Relaxed structures from a DFT study of an adlayer of SiH on Ni/Si-terminated NiSi(111)

They can include metastable forms and reference structures, such as a clean host or a free molecule. Learned potentials proposed many of the starting structures, and made any amorphous part.

A slab (H12Ni42Si60), relaxed in rev-vdW-DF2 with the first 51 atoms held:
114
Lattice="12.2077 0 0 -3.6401 9.4845 0 0 0 25" pbc="T T F"
Si 10.925 0.632 6
Si 5.643 3.794 6
Si 0.36 6.955 6
Ni 10.224 2.833 6.214
Ni 4.942 5.995 6.214
Ni -0.341 9.156 6.214
Si 5.426 0.475 6.349
Si 0.144 3.637 6.349
Si 7.069 6.798 6.349
Si 1.746 1.488 6.425
Si 8.671 4.65 6.425
Si 3.389 7.811 6.425
Ni 3.874 2.291 6.56
Ni -1.409 5.453 6.56
Ni 5.516 8.614 6.56
Si 8.455 1.331 6.774
Si 3.172 4.492 6.774
Si -2.11 7.654 6.774
Ni 6.365 2.25 7.511
Ni 1.083 5.412 7.511
Ni 8.008 8.573 7.511
Ni -0.119 1.743 7.78
Ni 6.806 4.905 7.78
Ni 1.523 8.066 7.78
Si 9.998 2.662 8.517
Si 4.716 5.824 8.517
Si -0.567 8.985 8.517
Ni 2.372 1.702 8.731
Ni 9.297 4.863 8.731
Ni 4.015 8.025 8.731
Si 6.102 0.357 8.942
Si 4.499 2.505 8.866
Si 0.82 3.518 8.942
Si -0.783 5.667 8.866
Si 7.745 6.68 8.942
Si 6.142 8.828 8.866
Ni 8.229 1.16 9.077
Ni 2.947 4.321 9.077
Ni -2.336 7.483 9.077
Si 0.603 0.2 9.291
Si 7.528 3.361 9.291
Si 2.246 6.522 9.291
Ni 10.721 1.119 10.028
Ni 5.438 4.28 10.028
Ni 0.156 7.441 10.028
Ni 4.236 0.612 10.296
Ni -1.046 3.773 10.296
Ni 5.879 6.934 10.296
Si 2.147 1.531 11.033
Si 9.072 4.692 11.033
Si 3.789 7.854 11.033
Ni 6.742 0.566 11.186
Ni 1.445 3.745 11.203
Ni 8.378 6.902 11.172
Si 8.883 1.397 11.438
Si 5.169 2.385 11.443
Si 3.589 4.541 11.434
Si -0.115 5.555 11.422
Si -1.696 7.711 11.414
Si 6.809 8.714 11.446
Ni 0.367 0.015 11.617
Ni 7.307 3.162 11.591
Ni 2.029 6.316 11.564
Si -0.326 2.241 11.794
Si 6.597 5.392 11.773
Si 1.298 8.547 11.799
Ni 9.703 3.165 12.733
Ni 4.455 6.307 12.682
Ni -0.851 9.472 12.671
Ni 3.301 2.636 12.808
Ni -1.957 5.796 12.792
Ni 4.965 8.966 12.805
Si 6.547 0.292 13.472
Si 1.262 3.482 13.544
Si 8.194 6.585 13.457
Ni 5.802 2.493 13.724
Ni 0.503 5.672 13.676
Si 2.576 6.812 13.835
Ni 7.39 8.764 13.759
Si 0.888 0.187 13.957
Ni -0.52 2.122 14.031
Si 7.822 3.494 13.966
Ni 6.39 5.218 14.019
Si 9.613 1.176 14.111
Si 4.319 4.307 14.07
Si -0.995 7.512 14.084
Ni 1.082 8.47 14.056
Si 3.978 1.135 14.438
Si -1.282 4.283 14.439
Si 5.52 7.417 14.474
Si 1.564 5.616 15.657
Si 0.676 1.618 15.865
Si 6.349 1.832 15.891
Si 7.911 7.935 15.887
Si 7.507 5.542 16.01
Si 2.066 8.986 16.094
Si 8.6 1.163 16.235
Si 3.362 4.286 16.231
Si -1.99 7.499 16.226
Si 2.912 2 16.389
Si 9.852 5.148 16.376
Si 4.38 8.341 16.386
H 0.88 6.329 16.795
H 5.845 2.792 16.942
H 7.259 8.697 17.017
H -0.052 1.04 17.051
H 6.72 5.089 17.217
H 9.417 1.864 17.288
H 4.168 4.909 17.336
H -1.218 8.268 17.263
H 1.287 8.686 17.353
H 3.26 1.364 17.703
H 10.191 4.456 17.669
H 4.685 7.63 17.678

A slab (H13Ni42Si61), relaxed in rev-vdW-DF2 with the first 51 atoms held:
116
Lattice="12.2077 0 0 -3.6401 9.4845 0 0 0 25" pbc="T T F"
Si 10.925 0.632 6
Si 5.643 3.794 6
Si 0.36 6.955 6
Ni 10.224 2.833 6.214
Ni 4.942 5.995 6.214
Ni -0.341 9.156 6.214
Si 5.426 0.475 6.349
Si 0.144 3.637 6.349
Si 7.069 6.798 6.349
Si 1.746 1.488 6.425
Si 8.671 4.65 6.425
Si 3.389 7.811 6.425
Ni 3.874 2.291 6.56
Ni -1.409 5.453 6.56
Ni 5.516 8.614 6.56
Si 8.455 1.331 6.774
Si 3.172 4.492 6.774
Si -2.11 7.654 6.774
Ni 6.365 2.25 7.511
Ni 1.083 5.412 7.511
Ni 8.008 8.573 7.511
Ni -0.119 1.743 7.78
Ni 6.806 4.905 7.78
Ni 1.523 8.066 7.78
Si 9.998 2.662 8.517
Si 4.716 5.824 8.517
Si -0.567 8.985 8.517
Ni 2.372 1.702 8.731
Ni 9.297 4.863 8.731
Ni 4.015 8.025 8.731
Si 6.102 0.357 8.942
Si 4.499 2.505 8.866
Si 0.82 3.518 8.942
Si -0.783 5.667 8.866
Si 7.745 6.68 8.942
Si 6.142 8.828 8.866
Ni 8.229 1.16 9.077
Ni 2.947 4.321 9.077
Ni -2.336 7.483 9.077
Si 0.603 0.2 9.291
Si 7.528 3.361 9.291
Si 2.246 6.522 9.291
Ni 10.721 1.119 10.028
Ni 5.438 4.28 10.028
Ni 0.156 7.441 10.028
Ni 4.236 0.612 10.296
Ni -1.046 3.773 10.296
Ni 5.879 6.934 10.296
Si 2.147 1.531 11.033
Si 9.072 4.692 11.033
Si 3.789 7.854 11.033
Ni 6.723 0.567 11.181
Ni 1.461 3.726 11.173
Ni 8.373 6.915 11.232
Si 8.856 1.395 11.409
Si 5.169 2.384 11.448
Si 3.602 4.546 11.416
Si -0.115 5.548 11.441
Si -1.69 7.705 11.436
Si 6.81 8.725 11.404
Ni 0.397 0.003 11.559
Ni 7.287 3.181 11.607
Ni 2.02 6.327 11.592
Si -0.346 2.225 11.767
Si 6.62 5.403 11.765
Si 1.299 8.562 11.877
Ni 9.686 3.155 12.682
Ni 4.442 6.323 12.668
Ni -0.837 9.464 12.679
Ni 3.326 2.651 12.802
Ni -1.977 5.799 12.81
Ni 4.957 8.969 12.786
Si 1.244 3.437 13.443
Si 6.566 0.316 13.477
Si 8.19 6.637 13.6
Ni 7.469 8.851 13.622
Ni 0.499 5.636 13.731
Ni 5.72 2.485 13.778
Si 0.959 0.476 13.876
Si 2.556 6.563 13.913
Ni -0.577 2.102 14.002
Si 7.776 3.372 13.969
Ni 6.365 5.267 13.981
Si 9.559 1.188 14.058
Si 4.275 4.364 14.108
Si -0.925 7.476 14.067
Ni 1.186 8.418 14.216
Si 5.744 7.455 14.346
Si -1.306 4.256 14.422
Si 3.737 1.144 14.508
Si 8.47 8.723 15.635
Si 7.634 4.961 15.799
Si 6.322 1.92 15.947
Si 0.896 4.926 15.91
Si 2.71 7.677 16.026
Si 0.201 2.632 16.084
Si 8.553 1.167 16.196
Si 3.18 4.34 16.206
Si -1.926 7.422 16.219
Si 4.962 0.048 16.304
Si 2.505 2.079 16.367
Si 9.865 5.141 16.363
Si 4.922 8.3 16.381
H 7.742 9.397 16.77
H 5.959 2.952 16.978
H 0.305 5.834 16.965
H 6.809 4.886 17.058
H 2.169 6.841 17.143
H 9.314 1.884 17.277
H -0.574 2.3 17.332
H 3.971 4.98 17.318
H -1.179 8.037 17.367
H 0.559 9.29 17.564
H 2.744 1.473 17.722
H 10.11 4.492 17.694
H 5.409 7.668 17.655

A slab (H13Ni42Si61), relaxed in rev-vdW-DF2 with the first 51 atoms held:
116
Lattice="12.2077 0 0 -3.6401 9.4845 0 0 0 25" pbc="T T F"
Si 10.925 0.632 6
Si 5.643 3.794 6
Si 0.36 6.955 6
Ni 10.224 2.833 6.214
Ni 4.942 5.995 6.214
Ni -0.341 9.156 6.214
Si 5.426 0.475 6.349
Si 0.144 3.637 6.349
Si 7.069 6.798 6.349
Si 1.746 1.488 6.425
Si 8.671 4.65 6.425
Si 3.389 7.811 6.425
Ni 3.874 2.291 6.56
Ni -1.409 5.453 6.56
Ni 5.516 8.614 6.56
Si 8.455 1.331 6.774
Si 3.172 4.492 6.774
Si -2.11 7.654 6.774
Ni 6.365 2.25 7.511
Ni 1.083 5.412 7.511
Ni 8.008 8.573 7.511
Ni -0.119 1.743 7.78
Ni 6.806 4.905 7.78
Ni 1.523 8.066 7.78
Si 9.998 2.662 8.517
Si 4.716 5.824 8.517
Si -0.567 8.985 8.517
Ni 2.372 1.702 8.731
Ni 9.297 4.863 8.731
Ni 4.015 8.025 8.731
Si 6.102 0.357 8.942
Si 4.499 2.505 8.866
Si 0.82 3.518 8.942
Si -0.783 5.667 8.866
Si 7.745 6.68 8.942
Si 6.142 8.828 8.866
Ni 8.229 1.16 9.077
Ni 2.947 4.321 9.077
Ni -2.336 7.483 9.077
Si 0.603 0.2 9.291
Si 7.528 3.361 9.291
Si 2.246 6.522 9.291
Ni 10.721 1.119 10.028
Ni 5.438 4.28 10.028
Ni 0.156 7.441 10.028
Ni 4.236 0.612 10.296
Ni -1.046 3.773 10.296
Ni 5.879 6.934 10.296
Si 2.147 1.531 11.033
Si 9.072 4.692 11.033
Si 3.789 7.854 11.033
Ni 6.744 0.571 11.182
Ni 1.449 3.73 11.169
Ni 8.378 6.884 11.156
Si 8.884 1.391 11.428
Si 5.165 2.388 11.44
Si 3.584 4.536 11.414
Si -0.121 5.553 11.45
Si -1.697 7.709 11.419
Si 6.808 8.702 11.481
Ni -3.268 9.471 11.543
Ni 7.295 3.178 11.591
Ni 2.021 6.32 11.568
Si -0.349 2.223 11.806
Si 1.29 8.547 11.786
Si 6.587 5.421 11.884
Ni 2.776 0.002 12.68
Ni 9.694 3.168 12.701
Ni 4.412 6.287 12.656
Ni 3.308 2.641 12.793
Ni -1.986 5.829 12.808
Ni 4.955 8.989 12.831
Si 6.504 0.274 13.456
Si 1.254 3.486 13.458
Si 8.202 6.759 13.469
Ni 5.728 2.467 13.737
Ni 0.536 5.711 13.715
Si 0.879 0.452 13.835
Ni 7.45 8.941 13.769
Si 7.753 3.486 13.885
Si 2.543 6.733 13.908
Ni 1.063 8.427 14.036
Si 9.55 1.216 14.147
Ni -0.564 2.163 14.069
Si 4.331 4.324 14.072
Si -1.016 7.529 14.084
Ni 6.418 5.396 14.201
Si -1.237 4.333 14.414
Si 3.86 1.105 14.49
Si 5.056 7.478 14.539
Si 6.094 1.809 15.926
Si 1.086 5.04 15.874
Si 8.011 8.433 15.936
Si 7.855 4.648 15.968
Si 0.407 2.696 16.085
Si 1.707 9.015 16.135
Si 8.388 1.216 16.221
Si 3.313 4.329 16.201
Si 6.558 6.619 16.242
Si -2.03 7.564 16.216
Si 2.702 2.044 16.378
Si 10.055 5.228 16.406
Si 3.991 8.46 16.452
H 0.623 6.02 16.928
H 11.383 0.026 16.953
H 5.523 2.74 16.967
H 7.256 3.853 17.085
H -0.368 2.381 17.342
H 4.104 4.986 17.299
H -1.248 8.216 17.318
H 9.137 1.871 17.352
H 0.91 8.707 17.373
H 5.851 6.319 17.526
H 3.011 1.383 17.693
H 10.43 4.6 17.717
H 4.255 7.828 17.789

A slab (H13Ni42Si61), relaxed in rev-vdW-DF2 with the first 51 atoms held:
116
Lattice="12.2077 0 0 -3.6401 9.4845 0 0 0 25" pbc="T T F"
Si 10.925 0.632 6
Si 5.643 3.794 6
Si 0.36 6.955 6
Ni 10.224 2.833 6.214
Ni 4.942 5.995 6.214
Ni -0.341 9.156 6.214
Si 5.426 0.475 6.349
Si 0.144 3.637 6.349
Si 7.069 6.798 6.349
Si 1.746 1.488 6.425
Si 8.671 4.65 6.425
Si 3.389 7.811 6.425
Ni 3.874 2.291 6.56
Ni -1.409 5.453 6.56
Ni 5.516 8.614 6.56
Si 8.455 1.331 6.774
Si 3.172 4.492 6.774
Si -2.11 7.654 6.774
Ni 6.365 2.25 7.511
Ni 1.083 5.412 7.511
Ni 8.008 8.573 7.511
Ni -0.119 1.743 7.78
Ni 6.806 4.905 7.78
Ni 1.523 8.066 7.78
Si 9.998 2.662 8.517
Si 4.716 5.824 8.517
Si -0.567 8.985 8.517
Ni 2.372 1.702 8.731
Ni 9.297 4.863 8.731
Ni 4.015 8.025 8.731
Si 6.102 0.357 8.942
Si 4.499 2.505 8.866
Si 0.82 3.518 8.942
Si -0.783 5.667 8.866
Si 7.745 6.68 8.942
Si 6.142 8.828 8.866
Ni 8.229 1.16 9.077
Ni 2.947 4.321 9.077
Ni -2.336 7.483 9.077
Si 0.603 0.2 9.291
Si 7.528 3.361 9.291
Si 2.246 6.522 9.291
Ni 10.721 1.119 10.028
Ni 5.438 4.28 10.028
Ni 0.156 7.441 10.028
Ni 4.236 0.612 10.296
Ni -1.046 3.773 10.296
Ni 5.879 6.934 10.296
Si 2.147 1.531 11.033
Si 9.072 4.692 11.033
Si 3.789 7.854 11.033
Ni 6.731 0.569 11.169
Ni 1.453 3.722 11.157
Ni 8.387 6.894 11.182
Si 8.866 1.375 11.414
Si 5.161 2.392 11.45
Si 3.586 4.548 11.419
Si -1.681 7.714 11.428
Si 6.807 8.711 11.44
Si -0.118 5.54 11.481
Ni 2.015 6.309 11.543
Ni 0.37 0.016 11.59
Ni 7.303 3.159 11.569
Si 6.573 5.386 11.786
Si 1.294 8.546 11.805
Si -0.338 2.259 11.884
Ni 2.77 0.007 12.7
Ni 9.694 3.126 12.656
Ni 4.418 6.324 12.68
Ni 3.296 2.667 12.808
Ni -1.97 5.828 12.832
Ni 4.95 8.964 12.793
Si 6.536 0.326 13.457
Si 1.276 3.596 13.469
Si 8.147 6.598 13.457
Ni 5.819 2.55 13.715
Ni 7.371 8.791 13.737
Ni 0.525 5.779 13.769
Si 2.522 6.774 13.835
Si 0.83 0.324 13.884
Si 7.826 3.572 13.908
Ni 6.345 5.265 14.036
Si 9.612 1.163 14.073
Si 4.266 4.368 14.085
Si -1.016 7.54 14.148
Ni 1.079 8.485 14.068
Ni -0.508 2.232 14.2
Si 4.046 1.172 14.414
Si 10.336 4.316 14.54
Si 5.503 7.428 14.49
Si 6.368 1.879 15.874
Si 1.085 5.27 15.936
Si 7.737 8.133 15.926
Si 0.931 1.485 15.968
Si 6.988 5.855 16.135
Si 2.049 9.02 16.085
Si 8.594 1.166 16.202
Si -0.368 3.455 16.24
Si 3.252 4.403 16.217
Si -2.177 7.539 16.221
Si 3.13 2.066 16.406
Si 4.343 8.366 16.377
Si 9.272 5.299 16.452
H 5.906 2.859 16.929
H 0.815 6.347 16.953
H 7.167 9.064 16.967
H 0.333 0.69 17.086
H 9.384 1.822 17.301
H 4.032 5.055 17.321
H 1.272 8.703 17.341
H 6.192 5.546 17.373
H -1.428 8.194 17.354
H -1.073 3.151 17.524
H 3.505 1.437 17.717
H 4.652 7.705 17.692
H 9.536 4.669 17.79

A slab (H14Ni42Si62), relaxed in rev-vdW-DF2 with the first 51 atoms held:
118
Lattice="12.2077 0 0 -3.6401 9.4845 0 0 0 25" pbc="T T F"
Si 10.925 0.632 6
Si 5.643 3.794 6
Si 0.36 6.955 6
Ni 10.224 2.833 6.214
Ni 4.942 5.995 6.214
Ni -0.341 9.156 6.214
Si 5.426 0.475 6.349
Si 0.144 3.637 6.349
Si 7.069 6.798 6.349
Si 1.746 1.488 6.425
Si 8.671 4.65 6.425
Si 3.389 7.811 6.425
Ni 3.874 2.291 6.56
Ni -1.409 5.453 6.56
Ni 5.516 8.614 6.56
Si 8.455 1.331 6.774
Si 3.172 4.492 6.774
Si -2.11 7.654 6.774
Ni 6.365 2.25 7.511
Ni 1.083 5.412 7.511
Ni 8.008 8.573 7.511
Ni -0.119 1.743 7.78
Ni 6.806 4.905 7.78
Ni 1.523 8.066 7.78
Si 9.998 2.662 8.517
Si 4.716 5.824 8.517
Si -0.567 8.985 8.517
Ni 2.372 1.702 8.731
Ni 9.297 4.863 8.731
Ni 4.015 8.025 8.731
Si 6.102 0.357 8.942
Si 4.499 2.505 8.866
Si 0.82 3.518 8.942
Si -0.783 5.667 8.866
Si 7.745 6.68 8.942
Si 6.142 8.828 8.866
Ni 8.229 1.16 9.077
Ni 2.947 4.321 9.077
Ni -2.336 7.483 9.077
Si 0.603 0.2 9.291
Si 7.528 3.361 9.291
Si 2.246 6.522 9.291
Ni 10.721 1.119 10.028
Ni 5.438 4.28 10.028
Ni 0.156 7.441 10.028
Ni 4.236 0.612 10.296
Ni -1.046 3.773 10.296
Ni 5.879 6.934 10.296
Si 2.147 1.531 11.033
Si 9.072 4.692 11.033
Si 3.789 7.854 11.033
Ni 6.725 0.57 11.178
Ni 1.466 3.737 11.173
Ni 8.372 6.888 11.175
Si 8.863 1.395 11.402
Si 5.16 2.389 11.446
Si 3.603 4.559 11.415
Si -0.107 5.551 11.428
Si -1.702 7.706 11.412
Si 6.807 8.714 11.447
Ni 7.284 3.178 11.581
Ni 2.022 6.341 11.583
Ni -3.273 9.48 11.567
Si -0.333 2.227 11.767
Si 6.592 5.412 11.879
Si 1.302 8.565 11.862
Ni 9.715 3.172 12.648
Ni -0.85 9.465 12.647
Ni 4.46 6.323 12.679
Ni 3.315 2.662 12.8
Ni -1.958 5.802 12.793
Ni 4.945 9.001 12.8
Si 1.237 3.437 13.442
Si 6.53 0.336 13.478
Si 8.224 6.689 13.472
Ni 0.512 5.659 13.706
Ni 7.458 8.897 13.739
Ni 5.715 2.51 13.765
Si 0.933 0.402 13.877
Si 7.789 3.434 13.869
Si 2.569 6.546 13.898
Ni -0.57 2.078 14.012
Si -0.974 7.508 14.049
Si 9.53 1.249 14.052
Si 4.298 4.371 14.109
Ni 6.447 5.32 14.216
Ni 1.153 8.386 14.185
Si -1.244 4.259 14.383
Si 5.637 7.544 14.385
Si 3.702 1.128 14.47
Si 6.098 1.921 15.944
Si 0.931 4.904 15.874
Si 7.998 8.333 15.917
Si 7.926 4.541 15.976
Si 2.623 7.652 15.992
Si 8.397 1.372 16.124
Si 0.197 2.616 16.074
Si 3.188 4.276 16.203
Si -2.029 7.516 16.165
Si 6.614 6.432 16.311
Si 1.204 9.469 16.281
Si 2.479 2.027 16.357
Si 10.09 5.188 16.377
Si 4.697 8.556 16.383
H 0.354 5.825 16.926
H 7.691 9.397 16.939
H 5.565 2.903 16.952
H 7.405 3.772 17.146
H 9.185 1.986 17.248
H 2.177 6.82 17.152
H -0.598 2.314 17.319
H -1.313 8.126 17.334
H 3.887 4.881 17.39
H 5.752 6.1 17.487
H 0.448 9.199 17.537
H 2.732 1.431 17.712
H -1.763 4.593 17.708
H 5.034 8.181 17.797

A slab (H14Ni42Si62), relaxed in rev-vdW-DF2 with the first 51 atoms held:
118
Lattice="12.2077 0 0 -3.6401 9.4845 0 0 0 25" pbc="T T F"
Si 10.925 0.632 6
Si 5.643 3.794 6
Si 0.36 6.955 6
Ni 10.224 2.833 6.214
Ni 4.942 5.995 6.214
Ni -0.341 9.156 6.214
Si 5.426 0.475 6.349
Si 0.144 3.637 6.349
Si 7.069 6.798 6.349
Si 1.746 1.488 6.425
Si 8.671 4.65 6.425
Si 3.389 7.811 6.425
Ni 3.874 2.291 6.56
Ni -1.409 5.453 6.56
Ni 5.516 8.614 6.56
Si 8.455 1.331 6.774
Si 3.172 4.492 6.774
Si -2.11 7.654 6.774
Ni 6.365 2.25 7.511
Ni 1.083 5.412 7.511
Ni 8.008 8.573 7.511
Ni -0.119 1.743 7.78
Ni 6.806 4.905 7.78
Ni 1.523 8.066 7.78
Si 9.998 2.662 8.517
Si 4.716 5.824 8.517
Si -0.567 8.985 8.517
Ni 2.372 1.702 8.731
Ni 9.297 4.863 8.731
Ni 4.015 8.025 8.731
Si 6.102 0.357 8.942
Si 4.499 2.505 8.866
Si 0.82 3.518 8.942
Si -0.783 5.667 8.866
Si 7.745 6.68 8.942
Si 6.142 8.828 8.866
Ni 8.229 1.16 9.077
Ni 2.947 4.321 9.077
Ni -2.336 7.483 9.077
Si 0.603 0.2 9.291
Si 7.528 3.361 9.291
Si 2.246 6.522 9.291
Ni 10.721 1.119 10.028
Ni 5.438 4.28 10.028
Ni 0.156 7.441 10.028
Ni 4.236 0.612 10.296
Ni -1.046 3.773 10.296
Ni 5.879 6.934 10.296
Si 2.147 1.531 11.033
Si 9.072 4.692 11.033
Si 3.789 7.854 11.033
Ni 6.726 0.556 11.171
Ni 1.466 3.749 11.183
Ni 8.391 6.907 11.178
Si 8.861 1.384 11.408
Si 5.176 2.385 11.445
Si 3.606 4.571 11.41
Si -0.116 5.561 11.41
Si -1.689 7.732 11.43
Si 6.808 8.715 11.428
Ni 0.381 0.016 11.604
Ni 7.298 3.15 11.56
Ni 2.018 6.341 11.579
Si -0.333 2.229 11.756
Si 6.615 5.399 11.798
Si 1.27 8.575 11.896
Ni 9.717 3.139 12.666
Ni 4.446 6.343 12.674
Ni 3.32 2.676 12.787
Ni -1.945 5.78 12.788
Ni 4.93 8.985 12.781
Ni -0.916 9.465 12.793
Si 6.558 0.389 13.472
Si 1.233 3.382 13.452
Si 8.24 6.675 13.474
Ni 0.482 5.587 13.678
Ni 7.407 8.854 13.693
Ni 5.787 2.575 13.756
Si 7.833 3.58 13.85
Si 2.485 6.645 13.861
Ni -0.557 2.011 13.984
Si 4.337 4.402 14.037
Si 9.552 1.187 14.077
Ni 6.436 5.321 14.067
Si -0.955 7.425 14.109
Si 0.877 0.257 14.187
Ni 1.134 8.547 14.222
Si -1.395 4.218 14.449
Si 5.64 7.474 14.387
Si 3.805 1.238 14.463
Si 1.011 4.831 15.77
Si 6.349 2.093 15.935
Si 7.679 8.252 15.912
Si 0.28 2.57 15.998
Si 2.533 7.723 15.973
Si 3.3 4.458 16.113
Si 7.446 5.854 16.079
Si 8.517 1.217 16.199
Si 4.959 0.228 16.328
Si 2.643 2.212 16.38
Si 9.705 5.135 16.386
Si 4.714 8.361 16.399
Si -1.332 7.182 16.454
Si -2.47 9.144 16.56
H 6.851 9.11 16.855
H 6.068 3.167 16.953
H 0.423 5.481 16.984
H 1.917 6.909 17.067
H 4.023 5.172 17.221
H 9.315 1.843 17.308
H -0.469 2.291 17.277
H 6.706 5.488 17.344
H -0.151 7.276 17.365
H 9.917 4.331 17.639
H 0.578 9.441 17.598
H 5.055 7.716 17.71
H 2.926 1.787 17.794
H 0.934 0.324 17.885

A slab (H14Ni42Si62), relaxed in rev-vdW-DF2 with the first 51 atoms held:
118
Lattice="12.2077 0 0 -3.6401 9.4845 0 0 0 25" pbc="T T F"
Si 10.925 0.632 6
Si 5.643 3.794 6
Si 0.36 6.955 6
Ni 10.224 2.833 6.214
Ni 4.942 5.995 6.214
Ni -0.341 9.156 6.214
Si 5.426 0.475 6.349
Si 0.144 3.637 6.349
Si 7.069 6.798 6.349
Si 1.746 1.488 6.425
Si 8.671 4.65 6.425
Si 3.389 7.811 6.425
Ni 3.874 2.291 6.56
Ni -1.409 5.453 6.56
Ni 5.516 8.614 6.56
Si 8.455 1.331 6.774
Si 3.172 4.492 6.774
Si -2.11 7.654 6.774
Ni 6.365 2.25 7.511
Ni 1.083 5.412 7.511
Ni 8.008 8.573 7.511
Ni -0.119 1.743 7.78
Ni 6.806 4.905 7.78
Ni 1.523 8.066 7.78
Si 9.998 2.662 8.517
Si 4.716 5.824 8.517
Si -0.567 8.985 8.517
Ni 2.372 1.702 8.731
Ni 9.297 4.863 8.731
Ni 4.015 8.025 8.731
Si 6.102 0.357 8.942
Si 4.499 2.505 8.866
Si 0.82 3.518 8.942
Si -0.783 5.667 8.866
Si 7.745 6.68 8.942
Si 6.142 8.828 8.866
Ni 8.229 1.16 9.077
Ni 2.947 4.321 9.077
Ni -2.336 7.483 9.077
Si 0.603 0.2 9.291
Si 7.528 3.361 9.291
Si 2.246 6.522 9.291
Ni 10.721 1.119 10.028
Ni 5.438 4.28 10.028
Ni 0.156 7.441 10.028
Ni 4.236 0.612 10.296
Ni -1.046 3.773 10.296
Ni 5.879 6.934 10.296
Si 2.147 1.531 11.033
Si 9.072 4.692 11.033
Si 3.789 7.854 11.033
Ni 8.397 6.896 11.148
Ni 6.732 0.577 11.204
Ni 1.454 3.729 11.183
Si 8.869 1.425 11.429
Si 5.162 2.39 11.388
Si 3.592 4.534 11.42
Si -0.104 5.557 11.414
Si -1.693 7.726 11.396
Si 6.802 8.714 11.468
Ni 0.367 -0.001 11.593
Ni 7.292 3.209 11.586
Ni 2.045 6.313 11.567
Si -0.376 2.226 11.825
Si 1.254 8.529 11.81
Si 6.636 5.474 11.899
Ni 4.468 6.284 12.606
Ni 9.642 3.19 12.748
Ni -0.9 9.466 12.722
Ni 3.308 2.637 12.776
Ni -1.959 5.796 12.765
Ni 4.936 9.006 12.809
Si 6.488 0.189 13.459
Si 1.252 3.434 13.465
Si 8.396 6.981 13.475
Ni 5.738 2.37 13.611
Ni 0.546 5.671 13.657
Si 7.552 3.734 13.832
Ni 7.375 9.015 13.789
Si 2.53 6.72 13.903
Si 4.588 4.321 13.957
Si 0.898 0.322 14.072
Si 9.497 1.262 14.124
Ni -0.554 2.131 14.093
Si -1.04 7.443 14.073
Ni 1.03 8.41 14.079
Ni 6.456 5.881 14.206
Si -1.247 4.308 14.387
Si 3.919 1.11 14.467
Si 4.796 7.559 14.573
Si 6.084 1.94 15.81
Si 1.266 5.072 15.751
Si 7.777 4.925 15.896
Si 3.495 4.397 16.034
Si 0.499 2.798 16.069
Si 7.45 9.009 16.058
Si 8.335 1.37 16.189
Si 1.674 9.16 16.159
Si 2.823 2.156 16.338
Si 6.482 6.915 16.299
Si 10.016 5.126 16.4
Si -1.439 7.314 16.403
Si 3.945 8.638 16.533
Si -2.548 9.296 16.6
H 5.505 2.907 16.811
H 10.372 0.51 16.94
H 0.964 6.044 16.855
H 7.072 4.187 16.994
H 4.207 5.084 17.165
H 8.983 2.165 17.29
H -0.276 7.377 17.332
H -0.205 2.56 17.387
H 5.778 6.475 17.544
H 0.926 9.041 17.455
H 3.243 1.663 17.694
H 10.283 4.378 17.672
H 4.202 8.017 17.877
H 1.251 0.412 17.967
